Relaxed structures: amorphous C64Si17H14N5 at 2.744 g/cm³

A learned potential made each cell by melting and quenching, and DFT then relaxed it at 0 K.

A cell of the glass, at a fixed density (C70H15N5Si19), relaxed in r2SCAN+rVV10:
109
Lattice="9.5946 0 0 0 9.5946 0 0 0 9.5946" pbc="T T T"
C 9.542 2.64 0.229
N 3.104 8.404 0.235
H 5.376 5.499 0.287
C 8.155 4.444 0.435
C 6.772 3.886 0.494
Si 7.131 1.027 0.69
Si 4.561 9.088 0.867
C 8.158 5.702 0.992
C 0.977 2.502 1.117
C 5.968 5.057 1.097
C 0.921 5.96 1.059
C 0.516 0.161 1.237
C 9.204 6.553 1.21
Si 1.966 7.554 1.246
Si 4.666 2.442 1.307
Si 2.147 3.923 1.278
C 6.915 6.148 1.344
C 6.521 2.625 1.351
C 1.156 1.283 1.725
C 6.676 7.441 1.71
C 8.996 7.783 1.777
Si 4.172 6.401 1.852
C 5.308 7.838 1.962
C 7.736 8.342 1.977
C 4.259 0.801 2.122
C 0.585 8.556 2.114
C 3.9 3.814 2.202
C 7.294 0.16 2.342
C 5.054 4.857 2.314
C 1.254 5.154 2.423
H 9.292 3.63 2.679
Si 2.57 1.109 2.822
C 7.071 2.575 2.764
C 2.77 7.106 2.788
Si 5.53 9.304 3.071
C 7.692 1.396 3.168
C 0.219 4.379 3.276
C 2.08 5.946 3.289
C 5.98 4.745 3.5
H 9.041 5.064 3.644
C 0.808 8.721 3.592
Si 3.217 3.086 3.676
C 6.855 3.644 3.746
H 8.262 6.829 3.757
C 2.98 8.072 3.855
C 2.097 9.361 3.945
H 5.705 6.801 3.97
C 6.146 5.873 4.288
C 8.227 1.305 4.541
C 0.845 3.769 4.523
C 2.564 5.475 4.476
H 9.014 0.578 4.628
C 8.508 7.361 4.658
C 0.012 8.219 4.684
Si 4.823 2.114 4.822
N 5.831 9.043 4.781
C 2.224 4.111 4.885
C 3.531 7.551 5.02
C 7.436 3.582 5.054
C 3.552 6.17 5.187
C 2.255 0.34 5.308
Si 6.669 0.822 5.378
C 8.443 2.51 5.443
C 6.906 5.887 5.446
C 3.579 0.966 5.626
C 0.16 3.2 5.553
H 5.081 3.786 5.63
C 7.743 7.055 5.789
Si 4.402 8.904 5.795
C 7.318 4.647 5.948
C 0.288 8.698 6.001
C 2.713 3.85 6.341
Si 4.249 4.925 6.309
C 1.422 9.48 6.286
H 2.43 6.44 6.689
C 0.425 3.763 6.89
Si 3.264 2.167 7.027
N 6.871 0.889 7.066
C 8.004 7.62 7.053
C 1.63 4.275 7.243
C 9.122 8.439 7.161
Si 8.269 1.928 7.416
C 7.619 4.531 7.372
H 1.005 6.925 7.38
N 4.511 8.786 7.501
C 2.014 6.636 7.672
C 1.623 9.534 7.744
C 8.845 3.74 7.778
H 7.66 5.533 7.819
C 4.956 5.365 7.908
H 5.453 6.337 7.899
H 7.366 7.439 7.913
Si 5.446 0.64 8.005
C 4.796 2.43 8.048
Si 2.932 8.243 8.132
C 2.106 1.29 8.195
H 1.279 1.987 8.298
Si 6.014 3.875 8.291
C 1.935 5.238 8.343
C 0.292 8.888 8.425
H 0.567 7.936 8.91
Si 3.62 4.923 9.143
H 2.565 1.266 9.182
C 9.31 3.992 9.234
C 8.789 1.451 9.252
C 4.119 3.073 9.297
N 5.888 0.099 9.518
C 1.044 4.909 9.535
C 9.462 0.183 9.562

A cell of the glass, at a fixed density (C72H16N6Si19), relaxed in r2SCAN+rVV10:
113
Lattice="9.6794 0 0 0 9.6794 0 0 0 9.6794" pbc="T T T"
Si 0.027 6.771 0.146
C 3.947 7.498 0.132
Si 9.009 1.59 0.19
C 0.914 2.378 0.42
N 1.146 8.044 0.485
H 5.807 9.507 0.647
C 3.19 0.347 0.676
C 7.517 6.906 0.772
C 6.141 7.094 0.844
C 5.861 1.87 0.933
Si 0.531 4.191 0.951
C 2.219 5.041 1.119
H 5.778 4.524 1.165
C 8.017 0.405 1.32
Si 2.123 1.566 1.531
Si 8 3.941 1.657
C 8.541 6.546 1.667
C 3.983 7.437 1.718
C 6.74 0.947 1.753
C 5.335 6.765 1.866
Si 3.056 3.627 2.088
Si 0.854 8.599 2.114
C 6.228 4.439 2.181
Si 3.673 9.377 2.302
C 8.914 9.517 2.306
Si 5.136 2.846 2.412
Si 2.603 6.36 2.383
C 1.915 0.221 2.854
C 5.875 5.786 2.878
C 6.274 0.561 2.997
C 8.394 6.404 3.079
N 1.29 7.235 3.066
C 4.86 0.919 3.25
C 8.566 0.008 3.625
Si 8.852 2.838 3.607
Si 1.434 3.281 3.598
C 7.099 6.457 3.633
C 3.42 5.548 3.797
C 7.185 0.081 3.929
C 4.802 5.832 3.907
Si 0.222 6.446 4.17
C 1.404 0.409 4.297
H 8.383 4.072 4.318
C 9.577 0.273 4.715
C 4.373 0.604 4.671
C 1.234 4.845 4.683
H 3.959 9.255 4.682
C 1.903 1.795 4.753
C 6.591 6.999 4.807
H 6.725 2.184 4.949
C 2.628 5.347 4.9
C 5.232 6.657 4.86
H 1.927 9.326 4.898
C 9.254 1.739 5.169
C 3.315 1.563 5.286
C 6.733 9.496 5.265
C 3.885 2.883 5.447
H 3.158 3.64 5.359
C 5.514 0.604 5.707
C 6.057 2.023 5.816
C 0.888 2.373 5.816
C 5.119 3.218 5.833
C 0.141 7.498 5.769
C 6.712 8.071 5.823
H 8.443 1.667 5.888
H 3.504 7.445 5.876
C 9.316 8.976 5.919
C 0.887 4.1 6.001
C 4.511 7.047 6.037
H 8.191 3.372 6.132
H 1.197 7.448 6.077
C 7.791 9.014 6.234
H 9.566 4.343 6.346
C 2.98 5.241 6.294
C 5.498 4.514 6.394
H 9.294 6.905 6.529
C 4.381 5.611 6.72
C 5.432 8.008 6.8
C 6.792 2.146 7.041
C 7.577 3.337 7.029
C 6.745 4.575 6.983
C 1.917 4.705 6.964
C 4.963 9.569 6.99
Si 3.194 0.775 7.084
N 1.186 1.764 7.102
H 7.567 9.415 7.209
Si 0.532 0.148 7.4
C 7.57 5.503 7.751
N 2.11 9.181 7.772
H 9.358 2.845 7.975
C 4.719 5.937 8.134
C 7.184 6.735 8.149
C 5.725 7.129 8.087
C 6.357 1.64 8.215
C 8.481 3.442 8.203
C 5.49 0.449 8.313
N 3.427 2.112 8.297
C 8.758 4.855 8.267
C 1.745 4.576 8.402
Si 1.837 2.687 8.501
N 9.057 0.417 8.619
H 5.229 5.097 8.615
C 0.309 5.172 8.961
C 3.621 6.217 9.098
C 8.113 7.369 9.12
C 6.009 9.152 9.32
C 6.628 2.316 9.436
C 2.653 5.299 9.382
C 5.427 7.789 9.399
Si 2.537 8.667 9.36
Si 7.857 9.114 9.365
Si 4.368 1.33 9.5
C 7.846 3.026 9.601

A cell of the glass, at a fixed density (C72H16N6Si19), relaxed in r2SCAN+rVV10:
113
Lattice="9.6794 0 0 0 9.6794 0 0 0 9.6794" pbc="T T T"
C 2.863 1.97 0.038
C 3.782 3.13 0.237
C 9.351 3.133 0.228
C 5.042 0.615 0.315
C 5.805 1.822 0.275
H 4.139 7.839 0.344
C 7.199 1.859 0.435
C 5.193 3.038 0.353
C 7.907 3.08 0.351
C 7.226 4.314 0.368
C 7.905 5.547 0.368
C 2.51 5.559 0.445
C 0.353 1.769 0.461
C 5.83 4.28 0.535
H 3.032 9.546 0.512
C 5.121 5.518 0.698
C 5.708 9.162 0.731
C 7.825 0.674 0.803
C 5.808 6.691 0.795
C 7.236 6.712 0.774
C 7.132 9.165 0.889
Si 0.849 5.816 1.138
C 4.959 7.917 1.065
C 7.895 7.945 1.103
C 1.728 2.024 1.181
C 3.745 5.584 1.257
C 9.143 0.891 1.413
C 9.177 8.002 1.643
Si 0.734 3.69 1.737
C 0.117 9.305 1.907
Si 3.37 3.862 1.955
C 2.107 1.029 2.252
C 1.496 9.492 2.305
C 3.528 6.516 2.366
C 0.161 6.889 2.353
C 4.169 7.708 2.42
H 6.791 5.517 2.646
H 1.956 8.665 2.836
N 4.325 2.784 2.94
N 9.237 3.399 2.916
Si 8.585 1.867 3.028
H 5.646 6.748 3.046
C 2.215 4.647 3.235
Si 5.906 3.28 3.365
C 2.73 5.959 3.395
Si 3.432 1.418 3.482
N 6.891 1.831 3.514
C 6.325 6.035 3.483
N 4.61 0.113 3.556
C 9.271 6.298 3.625
C 4.102 8.448 3.661
N 7.61 8.757 3.783
H 4.478 5.075 3.882
Si 9.336 9.104 3.887
Si 6.32 0.258 3.989
Si 8.925 4.526 4.146
Si 7.644 7.05 4.194
N 9.392 1.059 4.34
C 5.494 5.06 4.273
H 7.503 4.222 4.413
C 2.71 6.611 4.75
Si 0.707 7.184 4.827
C 3.576 7.885 4.841
Si 1.935 3.963 4.904
C 2.723 2.267 5.074
H 3.711 2.544 5.473
H 5.973 8.397 5.55
C 0.155 3.791 5.554
Si 0.147 1.956 5.688
C 5.367 5.081 5.722
C 5.966 9.485 5.734
C 2.836 5.367 5.813
C 3.612 8.698 6.109
C 4.67 0.078 6.242
C 1.878 1.713 6.238
C 4.154 4.778 6.336
Si 7.883 6.45 6.351
C 0.121 6.653 6.556
Si 2.121 0.007 6.728
C 6.984 0.163 6.705
C 6.535 5.077 6.66
C 6.365 2.57 6.787
C 7.094 3.758 6.77
C 7.297 1.481 6.861
C 4.426 1.019 7.225
C 4.98 2.409 7.18
Si 8.844 3.668 7.186
Si 1.694 5.812 7.189
C 8.651 1.796 7.263
H 6.022 7.521 7.286
C 7.656 8.866 7.424
C 4.218 3.73 7.466
Si 0.648 8.143 7.518
H 6.144 5.386 7.648
C 7.074 7.57 7.552
C 3.563 8.267 7.646
C 9.273 0.786 8.028
Si 1.929 2.387 8.039
H 4.468 7.741 7.972
C 8.884 9.138 8.017
C 3.455 0.164 8.108
C 2.305 7.454 8.093
C 1.368 4.24 8.247
H 7.219 7.147 8.538
C 3.656 3.992 8.695
H 9.285 6.385 8.739
C 0.724 1.118 8.817
C 9.645 4.23 8.803
C 2.512 4.784 9.017
H 1.258 0.202 9.104
H 2.394 7.291 9.163
C 9.274 5.567 9.464
C 3.563 0.593 9.57
